Relaxed structures from a DFT study of the MnP-type NiSi(010) / 4 atomic planes of rock-salt TiN(001) / MnP-type NiSi(010) junction

They can include metastable forms and reference structures, such as a clean host or a free molecule. Learned potentials proposed many of the starting structures, and made any amorphous part.

The stack (N64Ni143Si143Ti64), relaxed in r2SCAN under constraints:
414
Lattice="11.751 0 0 0.5616 12.142 0 0 0 45" pbc="T T F"
Si 10.04 0.251 6.5
Ni 6.264 0.564 6.5
Si 1.44 0.651 6.5
Ni 3.647 1.17 6.5
Si 5.452 2.68 6.5
Ni 1.676 2.992 6.5
Si 8.603 3.08 6.5
Ni 10.81 3.599 6.5
Si 0.864 5.108 6.5
Ni 8.838 5.42 6.5
Si 4.015 5.508 6.5
Ni 6.222 6.027 6.5
Si 8.027 7.536 6.5
Ni 4.25 7.849 6.5
Si 11.178 7.937 6.5
Ni 1.634 8.456 6.5
Si 3.439 9.965 6.5
Ni 11.413 10.277 6.5
Si 6.59 10.365 6.5
Ni 8.797 10.884 6.5
Si 7.971 0.305 8.167
Ni 9.777 1.814 8.167
Si 0.233 2.333 8.167
Ni 7.16 2.421 8.167
Si 3.383 2.733 8.167
Ni 5.188 4.243 8.167
Ni 2.572 4.849 8.167
Si 7.396 4.762 8.167
Si 10.546 5.162 8.167
Ni 0.6 6.671 8.167
Si 2.807 7.19 8.167
Ni 9.735 7.278 8.167
Si 5.958 7.59 8.167
Ni 7.763 9.1 8.167
Si 9.97 9.618 8.167
Ni 5.147 9.706 8.167
Si 1.37 10.019 8.167
Ni 3.175 11.528 8.167
Si 5.382 12.047 8.167
Ni 12.31 12.135 8.167
Si 10.04 0.251 9.835
Ni 6.264 0.564 9.835
Si 1.44 0.651 9.835
Ni 3.647 1.17 9.835
Si 5.452 2.68 9.835
Ni 1.676 2.992 9.835
Si 8.603 3.08 9.835
Ni 10.81 3.599 9.835
Si 0.864 5.108 9.835
Ni 8.838 5.42 9.835
Si 4.015 5.508 9.835
Ni 6.222 6.027 9.835
Si 8.027 7.536 9.835
Ni 4.25 7.849 9.835
Si 11.178 7.937 9.835
Ni 1.634 8.456 9.835
Si 3.439 9.965 9.835
Ni 11.413 10.277 9.835
Si 6.59 10.365 9.835
Ni 8.797 10.884 9.835
Ni 11.736 0.014 11.515
Si 7.965 0.32 11.5
Ni 9.761 1.836 11.513
Si 0.2 2.373 11.506
Ni 7.17 2.426 11.541
Si 3.414 2.737 11.514
Ni 5.223 4.222 11.481
Si 7.446 4.721 11.505
Ni 2.556 4.847 11.534
Si 10.511 5.115 11.53
Ni 0.557 6.667 11.462
Si 2.777 7.173 11.465
Ni 9.733 7.248 11.474
Si 5.971 7.585 11.482
Ni 7.766 9.094 11.503
Si 9.972 9.595 11.493
Ni 5.161 9.718 11.472
Si 1.343 10.043 11.482
Ni 3.184 11.541 11.495
Si 5.404 12.104 11.544
Si 1.462 0.727 13.119
Ni 1.658 2.999 13.133
Si 0.755 5.124 13.137
Si 4.13 5.524 13.057
Ni 6.284 5.945 13.112
Si 8.067 7.429 13.089
Ni 4.261 7.844 13.085
Ni 1.563 8.43 13.086
Si 3.423 9.912 13.083
Si 6.619 10.386 13.117
Si 10.028 0.295 13.174
Ni 3.66 1.229 13.221
Ni 8.838 5.355 13.244
Si 11.107 7.871 13.207
Ni 11.37 10.261 13.162
Ni 8.826 10.911 13.166
Ni 6.344 0.617 13.254
Si 5.506 2.747 13.276
Si 8.571 3.051 13.272
Ni 10.802 3.629 13.3
Ni 2.579 4.895 14.461
Ni 7.724 8.993 14.628
Si 5.339 11.938 14.616
Si 2.685 7.163 14.654
Si 5.86 7.468 14.749
Ni 5.154 9.672 14.735
Si 1.348 10.007 14.697
Ni 3.154 11.456 14.7
Ni 0.598 12.135 14.678
Ni 9.862 1.904 14.844
Si 9.876 9.637 14.797
Si 8.155 0.361 14.931
Si 3.24 2.816 14.924
Ni 0.486 6.596 14.87
Ni 9.691 7.244 14.933
Si 0.374 2.305 14.982
Ni 5.183 4.229 15.031
Si 7.363 4.834 15.039
Ni 7.237 2.536 15.101
Si 10.485 5.088 15.069
Ni 6.258 0.563 16.099
Ni 3.687 1.041 16.214
Si 7.784 7.382 16.245
Ni 4.101 7.847 16.219
Ni 11.443 10.324 16.245
Si 7.218 10.433 16.236
Si 3.778 5.582 16.31
Ni 1.594 8.433 16.254
Si 10.334 0.382 16.449
Si 1.443 4.701 16.377
Si 1.45 0.209 16.526
Si 3.218 9.984 16.486
Si 11.19 8.077 16.562
Si 5.327 2.578 16.69
Ni 8.83 5.412 16.691
Ni 5.98 6.144 16.695
Si 8.771 3.098 16.796
Ni 1.799 2.489 16.879
Ni 9.103 9.055 16.963
Ni 11.02 2.507 17.079
Ni 11.457 5.903 17.144
Ni 8.946 11.633 17.106
Si 5.51 9.133 17.235
Si 5.328 11.627 17.312
N 5.383 2.812 18.528
Ti 1.366 10.381 18.468
N 8.322 2.743 18.643
N 5.567 5.844 18.826
Ti 3.7 1.285 18.944
Ti 6.83 1.254 18.904
N 2.409 2.771 18.885
Ti 1.064 4.294 18.942
Ti 3.961 4.395 18.873
Ti 6.983 4.397 18.891
N 8.523 5.836 18.901
Ti 4.065 7.257 18.898
Ti 0.842 1.133 19.004
Ti 9.728 1.18 18.971
N 11.258 2.773 18.972
Ti 9.921 4.335 18.962
N 11.409 5.809 19.028
N 2.562 5.875 19.031
Ti 7.119 7.304 18.952
Ti 10.011 7.337 18.981
N 5.669 8.888 18.994
N 8.672 8.867 18.971
Ti 7.367 10.363 19.028
Ti 10.301 10.358 19.037
N 5.804 11.874 18.993
N 8.78 11.864 18.997
Ti 1.213 7.412 19.078
N 2.668 8.86 19.145
N 11.741 11.802 19.124
N 2.841 11.851 19.14
N 11.606 8.883 19.153
Ti 4.072 10.302 19.155
Ti 5.39 2.789 20.879
N 6.943 4.3 20.919
N 3.842 1.261 21.006
N 6.788 1.262 20.953
Ti 2.449 2.782 21.049
Ti 8.323 2.763 20.98
N 4.002 4.303 20.951
N 9.87 4.288 21.031
Ti 5.545 5.824 21.012
Ti 8.48 5.821 21.044
N 4.14 7.335 21.037
N 7.086 7.339 21.022
Ti 5.816 11.912 21.041
N 9.747 1.247 21.057
N 0.907 1.257 21.078
Ti 11.268 2.766 21.062
N 1.065 4.303 21.054
Ti 2.611 5.814 21.079
Ti 11.403 5.804 21.111
N 1.194 7.324 21.139
N 10.026 7.334 21.084
Ti 5.67 8.835 21.087
Ti 8.639 8.839 21.128
N 7.227 10.37 21.076
N 10.168 10.365 21.145
Ti 8.764 11.887 21.089
Ti 2.712 8.856 21.207
Ti 11.592 8.881 21.223
N 4.265 10.362 21.169
Ti 2.833 11.844 21.18
Ti 11.722 11.845 21.196
N 1.338 10.354 21.264
N 5.398 2.782 23.043
Ti 3.914 1.294 23.115
Ti 6.773 1.287 23.095
N 2.475 2.782 23.13
N 8.329 2.78 23.133
Ti 4.032 4.289 23.129
Ti 6.896 4.254 23.058
N 5.55 5.814 23.149
Ti 7.078 7.335 23.138
Ti 0.919 1.246 23.198
Ti 9.719 1.252 23.177
N 11.269 2.779 23.204
Ti 1.096 4.326 23.211
Ti 9.868 4.294 23.167
N 8.471 5.802 23.177
N 11.406 5.804 23.232
Ti 4.137 7.323 23.205
Ti 10.021 7.331 23.223
N 5.686 8.846 23.208
N 8.624 8.858 23.245
Ti 4.289 10.358 23.23
Ti 7.229 10.393 23.194
N 5.824 11.886 23.201
N 8.755 11.904 23.22
N 2.614 5.815 23.254
Ti 1.206 7.325 23.278
N 2.746 8.84 23.333
Ti 10.174 10.388 23.299
N 2.889 11.874 23.304
N 11.705 11.887 23.335
N 11.549 8.847 23.359
Ti 1.338 10.35 23.391
N 6.753 1.324 25.145
N 6.884 4.239 25.099
N 4.048 4.285 25.139
N 3.872 1.263 25.177
Ti 2.533 2.692 25.171
Ti 8.217 2.798 25.244
Ti 5.614 5.796 25.239
N 7.093 7.321 25.212
N 0.965 1.294 25.28
N 9.721 1.295 25.257
Ti 11.244 2.744 25.301
N 1.091 4.293 25.255
N 9.832 4.28 25.283
Ti 8.454 5.82 25.293
Ti 11.347 5.812 25.324
N 4.216 7.299 25.292
Ti 5.689 8.833 25.338
Ti 8.518 8.767 25.286
N 7.248 10.391 25.289
Ti 5.841 11.956 25.337
Ti 8.757 11.96 25.319
Ti 2.722 5.893 25.403
N 1.167 7.299 25.42
N 9.956 7.311 25.386
Ti 2.825 8.825 25.403
Ti 11.506 8.76 25.386
N 4.321 10.349 25.409
Ti 2.944 11.93 25.381
Ti 11.755 12.002 25.385
N 10.186 10.432 25.593
Ti 5.368 2.777 25.701
N 1.348 10.335 25.694
Si 1.288 4.042 27.008
Ni 9.574 1.563 27.141
Ni 7.492 10.579 27.213
Ni 9.417 4.136 27.263
Si 9.785 10.084 27.408
Ni 0.728 7.091 27.538
Ni 9.856 7.772 27.474
Si 1.429 10.673 27.518
Si 7.3 5.168 27.623
Ni 4.953 10.497 27.581
Si 3.45 3.212 27.705
Si 4.783 0.654 27.791
Si 7.603 0.661 27.783
Si 2.921 7.696 27.818
Ni 5.147 4.73 27.914
Si 6.093 8.513 27.853
Ni 2.531 0.042 28.005
Ni 11.682 0.5 28.013
Si 11.387 2.738 28.005
Ni 7.1 2.876 27.975
Ni 2.632 5.425 28.025
Si 10.747 5.767 27.98
Si 8.147 8.153 29.113
Ni 11.288 10.687 29.117
Ni 8.834 5.979 29.248
Si 11.174 8.394 29.197
Ni 1.578 9.028 29.195
Si 9.859 0.707 29.287
Ni 6.342 6.644 29.283
Si 6.468 10.867 29.332
Si 1.386 1.323 29.431
Si 8.661 3.572 29.397
Si 4.164 6.161 29.424
Ni 4.335 8.465 29.412
Si 3.421 10.482 29.358
Ni 8.704 11.313 29.397
Ni 3.598 1.761 29.48
Si 5.411 3.189 29.477
Ni 1.625 3.575 29.477
Si 0.901 5.769 29.475
Ni 6.188 1.069 29.561
Ni 10.801 4.212 29.598
Si 1.268 10.52 30.933
Ni 11.649 0.501 30.956
Si 7.97 0.806 31.032
Ni 9.724 2.321 31.04
Ni 7.162 2.975 31.022
Si 7.436 5.352 30.977
Ni 2.601 5.468 31.016
Si 2.776 7.823 31
Ni 9.707 7.879 30.986
Si 5.998 8.112 31.044
Ni 7.757 9.593 30.967
Si 9.983 10.17 30.954
Ni 3.082 12.049 30.987
Si 4.723 0.368 31.095
Si 0.186 2.83 31.086
Si 3.367 3.342 31.083
Ni 5.214 4.824 31.062
Si 10.508 5.824 31.101
Ni 0.571 7.313 31.089
Ni 5.121 10.213 31.09
Si 10.022 0.779 32.702
Ni 6.239 1.092 32.662
Si 1.386 1.159 32.661
Ni 3.601 1.719 32.695
Si 5.447 3.219 32.693
Ni 1.645 3.547 32.701
Si 8.577 3.647 32.692
Ni 10.794 4.159 32.676
Si 0.863 5.675 32.688
Ni 8.819 5.987 32.709
Si 4.008 6.086 32.702
Ni 6.225 6.573 32.708
Si 8.021 8.102 32.683
Ni 4.232 8.406 32.693
Si 11.128 8.52 32.697
Ni 1.605 9.022 32.694
Si 3.379 10.519 32.683
Ni 11.388 10.819 32.666
Si 6.594 10.878 32.693
Ni 8.788 11.408 32.692
Si 4.797 0.456 34.354
Ni 11.724 0.544 34.354
Si 7.947 0.856 34.354
Ni 9.753 2.365 34.354
Si 0.209 2.884 34.354
Ni 7.136 2.972 34.354
Si 3.359 3.284 34.354
Ni 5.165 4.794 34.354
Si 7.372 5.313 34.354
Ni 2.548 5.4 34.354
Si 10.522 5.713 34.354
Ni 0.577 7.222 34.354
Si 2.784 7.741 34.354
Ni 9.711 7.829 34.354
Si 5.934 8.141 34.354
Ni 7.739 9.651 34.354
Si 9.947 10.169 34.354
Ni 5.123 10.257 34.354
Si 1.346 10.57 34.354
Ni 3.151 12.079 34.354
Si 10.017 0.802 36.021
Ni 6.24 1.115 36.021
Si 1.416 1.202 36.021
Ni 3.623 1.721 36.021
Si 5.429 3.231 36.021
Ni 1.652 3.543 36.021
Si 8.579 3.631 36.021
Ni 10.786 4.15 36.021
Si 0.84 5.659 36.021
Ni 8.815 5.971 36.021
Si 3.991 6.059 36.021
Ni 6.198 6.578 36.021
Si 8.003 8.087 36.021
Ni 4.227 8.4 36.021
Si 11.154 8.488 36.021
Ni 1.61 9.006 36.021
Si 3.415 10.516 36.021
Ni 11.39 10.828 36.021
Si 6.566 10.916 36.021
Ni 8.773 11.435 36.021
Si 4.797 0.456 37.689
Ni 11.724 0.544 37.689
Si 7.947 0.856 37.689
Ni 9.753 2.365 37.689
Si 0.209 2.884 37.689
Ni 7.136 2.972 37.689
Si 3.359 3.284 37.689
Ni 5.165 4.794 37.689
Si 7.372 5.313 37.689
Ni 2.548 5.4 37.689
Si 10.522 5.713 37.689
Ni 0.577 7.222 37.689
Si 2.784 7.741 37.689
Ni 9.711 7.829 37.689
Si 5.934 8.141 37.689
Ni 7.739 9.651 37.689
Si 9.947 10.169 37.689
Ni 5.123 10.257 37.689
Si 1.346 10.57 37.689
Ni 3.151 12.079 37.689

The stack (N64Ni144Si144Ti64), relaxed in r2SCAN under constraints:
416
Lattice="11.751 0 0 0.5616 12.142 0 0 0 45" pbc="T T F"
Si 10.04 0.251 6.5
Ni 6.264 0.564 6.5
Si 1.44 0.651 6.5
Ni 3.647 1.17 6.5
Si 5.452 2.68 6.5
Ni 1.676 2.992 6.5
Si 8.603 3.08 6.5
Ni 10.81 3.599 6.5
Si 0.864 5.108 6.5
Ni 8.838 5.42 6.5
Si 4.015 5.508 6.5
Ni 6.222 6.027 6.5
Si 8.027 7.536 6.5
Ni 4.25 7.849 6.5
Si 11.178 7.937 6.5
Ni 1.634 8.456 6.5
Si 3.439 9.965 6.5
Ni 11.413 10.277 6.5
Si 6.59 10.365 6.5
Ni 8.797 10.884 6.5
Si 7.971 0.305 8.167
Ni 9.777 1.814 8.167
Si 0.233 2.333 8.167
Ni 7.16 2.421 8.167
Si 3.383 2.733 8.167
Ni 5.188 4.243 8.167
Ni 2.572 4.849 8.167
Si 7.396 4.762 8.167
Si 10.546 5.162 8.167
Ni 0.6 6.671 8.167
Si 2.807 7.19 8.167
Ni 9.735 7.278 8.167
Si 5.958 7.59 8.167
Ni 7.763 9.1 8.167
Si 9.97 9.618 8.167
Ni 5.147 9.706 8.167
Si 1.37 10.019 8.167
Ni 3.175 11.528 8.167
Si 5.382 12.047 8.167
Ni 12.31 12.135 8.167
Si 10.04 0.251 9.835
Ni 6.264 0.564 9.835
Si 1.44 0.651 9.835
Ni 3.647 1.17 9.835
Si 5.452 2.68 9.835
Ni 1.676 2.992 9.835
Si 8.603 3.08 9.835
Ni 10.81 3.599 9.835
Si 0.864 5.108 9.835
Ni 8.838 5.42 9.835
Si 4.015 5.508 9.835
Ni 6.222 6.027 9.835
Si 8.027 7.536 9.835
Ni 4.25 7.849 9.835
Si 11.178 7.937 9.835
Ni 1.634 8.456 9.835
Si 3.439 9.965 9.835
Ni 11.413 10.277 9.835
Si 6.59 10.365 9.835
Ni 8.797 10.884 9.835
Ni 11.734 0.015 11.514
Si 7.963 0.321 11.5
Ni 9.759 1.837 11.512
Si 0.199 2.373 11.504
Ni 7.168 2.427 11.54
Si 3.413 2.739 11.513
Ni 5.222 4.224 11.481
Si 7.444 4.723 11.505
Ni 2.555 4.849 11.534
Si 10.51 5.117 11.528
Ni 0.556 6.668 11.461
Si 2.777 7.175 11.465
Ni 9.731 7.249 11.474
Si 5.969 7.586 11.482
Ni 7.764 9.095 11.501
Si 9.969 9.596 11.492
Ni 5.16 9.719 11.472
Si 1.343 10.044 11.482
Ni 3.183 11.542 11.495
Si 5.403 12.104 11.544
Si 1.46 0.729 13.117
Ni 1.656 3.002 13.13
Si 0.752 5.125 13.135
Si 4.127 5.528 13.057
Ni 6.281 5.949 13.114
Si 8.063 7.433 13.09
Ni 4.26 7.847 13.087
Ni 1.559 8.431 13.086
Si 3.42 9.914 13.084
Si 6.616 10.386 13.118
Si 10.024 0.296 13.171
Ni 3.658 1.232 13.221
Ni 8.835 5.358 13.242
Si 11.104 7.874 13.205
Ni 11.367 10.264 13.159
Ni 8.823 10.912 13.167
Ni 6.34 0.619 13.254
Si 5.503 2.749 13.275
Si 8.567 3.054 13.271
Ni 10.799 3.63 13.296
Ni 2.575 4.899 14.459
Ni 7.722 8.996 14.632
Si 5.334 11.94 14.615
Si 2.681 7.167 14.655
Ni 5.15 9.676 14.737
Si 1.343 10.011 14.695
Ni 3.148 11.459 14.699
Ni 0.593 12.14 14.674
Ni 9.858 1.904 14.838
Si 5.86 7.473 14.752
Si 9.875 9.637 14.794
Si 8.15 0.365 14.929
Si 3.237 2.822 14.92
Ni 0.482 6.599 14.867
Ni 9.689 7.245 14.93
Si 0.369 2.312 14.979
Ni 5.178 4.235 15.027
Si 7.357 4.84 15.036
Ni 7.231 2.542 15.099
Si 10.484 5.089 15.063
Ni 6.252 0.571 16.097
Ni 3.679 1.047 16.208
Ni 4.096 7.855 16.218
Ni 11.439 10.332 16.243
Si 7.212 10.442 16.234
Si 3.775 5.589 16.306
Si 7.784 7.387 16.252
Ni 1.584 8.435 16.251
Si 10.332 0.387 16.449
Si 1.433 4.711 16.374
Si 1.442 0.221 16.523
Si 3.204 9.988 16.486
Si 11.178 8.087 16.561
Si 5.317 2.587 16.686
Ni 8.83 5.417 16.676
Ni 5.976 6.152 16.697
Si 8.761 3.105 16.797
Ni 1.791 2.498 16.874
Ni 9.095 9.072 16.961
Ni 11.011 2.518 17.073
Ni 11.445 5.913 17.141
Ni 8.936 11.65 17.109
Si 5.495 9.153 17.235
Si 5.322 11.641 17.31
N 5.369 2.831 18.517
Ti 1.351 10.4 18.468
N 8.308 2.76 18.649
N 5.554 5.865 18.823
Ti 3.669 1.292 18.935
Ti 6.821 1.271 18.891
N 2.39 2.784 18.876
Ti 1.04 4.303 18.935
Ti 3.949 4.419 18.866
Ti 6.978 4.428 18.887
N 8.507 5.856 18.905
Ti 4.055 7.281 18.899
Ti 0.821 1.15 18.994
Ti 9.722 1.2 18.962
N 11.242 2.787 18.971
Ti 9.905 4.349 18.955
N 11.392 5.825 19.024
N 2.549 5.897 19.025
Ti 7.103 7.327 18.959
Ti 9.992 7.349 18.975
N 5.656 8.906 18.997
N 8.658 8.885 18.971
Ti 7.35 10.371 19.022
Ti 10.288 10.377 19.031
N 5.789 11.891 18.991
N 8.765 11.879 18.998
Ti 1.2 7.432 19.07
N 2.652 8.879 19.144
Ti 4.056 10.321 19.146
N 11.726 11.818 19.13
N 2.821 11.866 19.14
N 11.592 8.902 19.15
N 6.776 1.282 20.937
Ti 5.38 2.804 20.871
N 3.987 4.325 20.927
N 6.929 4.322 20.914
N 3.829 1.282 20.984
Ti 2.432 2.801 21.038
Ti 8.305 2.782 20.973
N 1.047 4.319 21.043
N 9.854 4.307 21.026
Ti 5.53 5.848 21.01
Ti 8.472 5.844 21.049
N 4.122 7.356 21.032
N 7.073 7.363 21.048
Ti 5.808 11.93 21.034
N 0.891 1.274 21.088
N 9.727 1.263 21.054
Ti 11.246 2.782 21.076
Ti 2.586 5.838 21.073
Ti 11.394 5.825 21.107
N 1.177 7.344 21.131
N 10.013 7.356 21.08
Ti 5.651 8.862 21.083
Ti 8.625 8.863 21.118
N 7.214 10.389 21.076
N 10.153 10.382 21.143
Ti 8.75 11.91 21.087
Ti 2.692 8.873 21.206
Ti 11.579 8.898 21.218
N 4.249 10.38 21.166
Ti 2.818 11.863 21.183
Ti 11.703 11.86 21.206
N 1.322 10.373 21.271
N 5.39 2.81 23
Ti 3.894 1.32 23.088
Ti 6.76 1.324 23.064
N 2.463 2.803 23.104
N 8.31 2.802 23.128
Ti 4.02 4.311 23.064
Ti 6.884 4.285 23.052
N 5.535 5.839 23.14
Ti 0.904 1.254 23.236
Ti 9.713 1.274 23.183
N 11.249 2.795 23.195
Ti 1.061 4.322 23.187
Ti 9.838 4.321 23.153
N 2.59 5.827 23.239
N 8.45 5.827 23.19
N 11.39 5.821 23.222
Ti 4.126 7.345 23.197
Ti 9.991 7.34 23.221
Ti 7.069 7.359 23.163
N 5.665 8.864 23.227
N 8.609 8.876 23.245
Ti 4.28 10.383 23.233
Ti 7.217 10.402 23.194
N 5.821 11.91 23.182
N 8.736 11.921 23.217
Ti 1.182 7.336 23.261
N 2.725 8.858 23.343
Ti 10.158 10.402 23.297
N 2.883 11.901 23.286
N 11.687 11.902 23.333
N 11.534 8.862 23.357
Ti 1.331 10.379 23.4
N 3.891 1.317 25.131
N 6.737 1.366 25.141
Ti 2.656 2.863 25.124
N 4.06 4.304 25.126
N 6.871 4.281 25.12
Ti 8.175 2.806 25.239
Ti 11.113 2.812 25.248
Ti 5.512 5.751 25.2
N 4.162 7.287 25.245
N 7.071 7.359 25.246
N 0.923 1.292 25.279
N 9.698 1.304 25.273
N 1.056 4.278 25.274
N 9.805 4.299 25.299
Ti 8.471 5.834 25.296
Ti 11.36 5.856 25.311
Ti 8.558 8.835 25.315
Ti 5.672 8.881 25.335
N 7.221 10.397 25.3
Ti 3.043 11.891 25.336
Ti 5.891 12.033 25.277
Ti 8.741 11.984 25.308
Ti 2.656 5.903 25.37
N 1.158 7.318 25.448
N 9.956 7.328 25.366
Ti 2.764 8.765 25.404
Ti 11.485 8.756 25.384
N 4.322 10.4 25.394
Ti 11.642 11.913 25.379
N 10.155 10.423 25.622
Ti 5.361 2.784 25.802
N 1.343 10.352 25.754
Si 1.39 1.542 26.961
Si 1.22 4.03 27.035
Ni 7.018 7.271 27.13
Ni 9.528 1.535 27.161
Ni 7.452 10.667 27.198
Ni 9.369 4.112 27.309
Ni 4.922 10.686 27.397
Si 9.702 10.079 27.474
Ni 0.737 7.032 27.573
Ni 9.633 7.768 27.595
Si 1.396 10.597 27.585
Si 4.709 0.821 27.747
Si 7.286 5.097 27.71
Si 7.571 0.655 27.822
Si 3.51 3.196 27.785
Si 5.279 8.473 27.896
Si 11.252 2.742 28.036
Ni 7.026 2.853 28.027
Ni 5.129 4.75 28.02
Si 10.68 5.797 28.018
Si 2.937 7.595 27.965
Ni 2.616 5.329 28.053
Ni 3.034 12.137 28.063
Ni 11.65 0.471 28.174
Si 7.98 8.095 29.208
Si 11.107 8.345 29.234
Ni 1.534 8.949 29.243
Ni 11.233 10.643 29.171
Si 9.752 0.677 29.342
Ni 8.775 5.94 29.341
Si 6.344 10.872 29.292
Ni 6.231 6.586 29.404
Si 3.476 10.363 29.351
Ni 8.606 11.281 29.433
Ni 1.563 3.508 29.534
Si 8.589 3.548 29.476
Si 0.853 5.712 29.518
Ni 6.12 1.044 29.596
Ni 3.565 1.725 29.571
Si 5.371 3.173 29.576
Ni 10.741 4.189 29.638
Si 4.032 6.018 29.616
Si 1.379 1.244 29.655
Ni 4.137 8.286 29.811
Ni 11.562 0.424 31.017
Ni 9.629 7.827 31.028
Ni 7.665 9.555 30.975
Si 9.897 10.131 31
Si 1.209 10.436 30.995
Ni 3.055 11.953 31.049
Si 7.879 0.747 31.099
Ni 9.641 2.273 31.104
Ni 7.097 2.921 31.112
Si 7.36 5.311 31.066
Si 5.961 8.06 31.135
Ni 5.057 10.183 31.141
Si 4.692 0.313 31.154
Si 11.847 2.799 31.153
Si 3.293 3.271 31.186
Ni 5.154 4.753 31.184
Ni 2.453 5.338 31.183
Si 10.401 5.752 31.18
Ni 0.432 7.236 31.157
Si 2.586 7.657 31.214
Si 1.31 1.081 32.726
Si 7.954 8.068 32.742
Ni 4.158 8.336 32.737
Ni 11.296 10.758 32.731
Si 9.94 0.723 32.771
Ni 6.168 1.028 32.756
Ni 3.53 1.643 32.776
Si 5.37 3.142 32.789
Ni 1.553 3.466 32.798
Si 8.495 3.589 32.779
Ni 10.7 4.09 32.769
Si 0.744 5.599 32.788
Ni 8.734 5.936 32.797
Si 3.936 6.01 32.805
Ni 6.157 6.517 32.81
Si 11.02 8.462 32.765
Ni 1.491 8.962 32.79
Si 3.3 10.446 32.758
Si 6.514 10.813 32.766
Ni 8.705 11.348 32.759
Si 4.711 0.392 34.436
Ni 11.639 0.48 34.436
Si 7.862 0.792 34.436
Ni 9.667 2.301 34.436
Si 11.874 2.82 34.436
Ni 7.051 2.908 34.436
Si 3.274 3.221 34.436
Ni 5.079 4.73 34.436
Si 7.286 5.249 34.436
Ni 2.463 5.337 34.436
Si 10.437 5.649 34.436
Ni 0.491 7.158 34.436
Si 2.698 7.677 34.436
Ni 9.626 7.765 34.436
Si 5.849 8.077 34.436
Ni 7.654 9.587 34.436
Si 9.861 10.106 34.436
Ni 5.037 10.193 34.436
Si 1.261 10.506 34.436
Ni 3.066 12.015 34.436
Si 9.931 0.738 36.103
Si 1.331 1.139 36.103
Ni 6.154 1.051 36.103
Ni 3.538 1.657 36.103
Si 5.343 3.167 36.103
Ni 1.566 3.479 36.103
Si 8.494 3.567 36.103
Ni 10.701 4.086 36.103
Si 0.755 5.595 36.103
Ni 8.729 5.908 36.103
Si 3.906 5.995 36.103
Ni 6.113 6.514 36.103
Si 7.918 8.024 36.103
Ni 4.141 8.336 36.103
Si 11.068 8.424 36.103
Ni 1.525 8.943 36.103
Si 3.33 10.452 36.103
Ni 11.304 10.764 36.103
Si 6.48 10.852 36.103
Ni 8.687 11.371 36.103
Si 4.711 0.392 37.771
Ni 11.639 0.48 37.771
Si 7.862 0.792 37.771
Ni 9.667 2.301 37.771
Si 11.874 2.82 37.771
Ni 7.051 2.908 37.771
Si 3.274 3.221 37.771
Ni 5.079 4.73 37.771
Si 7.286 5.249 37.771
Ni 2.463 5.337 37.771
Si 10.437 5.649 37.771
Ni 0.491 7.158 37.771
Si 2.698 7.677 37.771
Ni 9.626 7.765 37.771
Si 5.849 8.077 37.771
Ni 7.654 9.587 37.771
Si 9.861 10.106 37.771
Ni 5.037 10.193 37.771
Si 1.261 10.506 37.771
Ni 3.066 12.015 37.771
